Relaxed structures: I41md NbAs(001) on I-42m Zr3GeO8(001)

2 cells of NbAs(001) on 1 of Zr3GeO8(001), with [110] along [100]; the film is strained by +2.6% and +2.6% in the plane and −2.1% along its normal. The learned potential PET-MAD placed the film on the substrate, for up to three pairs of terminations. DFT then relaxed up to 6 Å on each side of the interface, with the rest of the substrate held and the rest of the film rigid, and the same atoms of each slab alone.

The interface (8 As, 4 Ge, 8 Nb, 32 O and 12 Zr atoms), relaxed in r2SCAN+rVV10:
64
Lattice="5.0088 0 0 0 5.0088 0 0 0 44.8" pbc="T T F"
O 1.163 1.177 6.669
O 3.839 3.853 6.67
Zr 2.498 0.009 7.627
Zr 5.004 2.514 7.628
O 3.505 1.508 8.519
O 1.502 3.511 8.518
O 1.074 1.077 9.345
O 3.936 3.934 9.345
Zr 2.503 2.506 10.232
Ge 0 0 10.256
O 3.93 1.078 11.168
O 1.079 3.932 11.168
O 1.519 1.519 11.911
O 3.49 3.49 11.911
Zr 2.504 0 12.863
Zr 0 2.504 12.863
O 4.023 0.986 13.815
O 0.986 4.023 13.815
O 1.435 1.435 14.54
O 3.573 3.573 14.54
Zr 0 0 15.476
Ge 2.504 2.504 15.476
O 3.573 1.435 16.413
O 1.435 3.573 16.413
O 0.986 0.986 17.138
O 4.023 4.023 17.138
Zr 2.504 0 18.09
Zr 0 2.504 18.09
O 3.49 1.519 19.042
O 1.519 3.49 19.042
O 1.069 1.069 19.767
O 3.94 3.94 19.767
Ge 0 0 20.704
Zr 2.504 2.504 20.704
O 3.941 1.069 21.629
O 1.068 3.94 21.628
O 1.52 1.521 22.386
O 3.486 3.488 22.386
Zr 5.005 2.501 23.317
Zr 2.499 5.006 23.318
O 3.97 1.032 24.254
O 1.022 3.979 24.253
O 1.389 1.399 25.09
O 3.601 3.613 25.09
Zr 5 0 25.924
Ge 2.495 2.505 25.935
O 3.582 1.418 26.814
O 1.407 3.591 26.814
Nb 3.942 1.054 28.829
Nb 1.044 3.953 28.829
As 1.366 1.378 29.608
As 3.619 3.629 29.608
Nb 4.997 2.503 31.571
Nb 2.492 5.008 31.57
As 2.492 2.503 32.511
As 4.997 5.008 32.48
Nb 1.24 1.251 34.432
Nb 3.744 3.756 34.432
As 3.745 1.25 35.37
As 1.24 3.755 35.37
Nb 2.493 2.502 37.351
Nb 4.997 5.007 37.351
As 4.995 2.501 38.249
As 2.491 5.005 38.249

The strained slab of I41md NbAs(001) alone (8 As and 8 Nb atoms), relaxed in r2SCAN+rVV10:
16
Lattice="5.0088 0 0 0 5.0088 0 0 0 23.04" pbc="T T F"
As 3.284 3.284 6.433
Nb 3.395 0.755 7.271
Nb 0.755 3.397 7.269
As 0.89 0.893 7.891
Nb 2.458 0.03 9.826
Nb 0.023 2.464 9.825
As 2.525 2.531 10.695
As 4.941 4.947 10.741
Nb 1.24 1.246 12.671
Nb 3.744 3.751 12.671
As 3.745 1.245 13.61
As 1.24 3.75 13.61
Nb 2.493 2.497 15.591
Nb 4.997 5.002 15.591
As 4.995 2.496 16.489
As 2.491 5 16.489
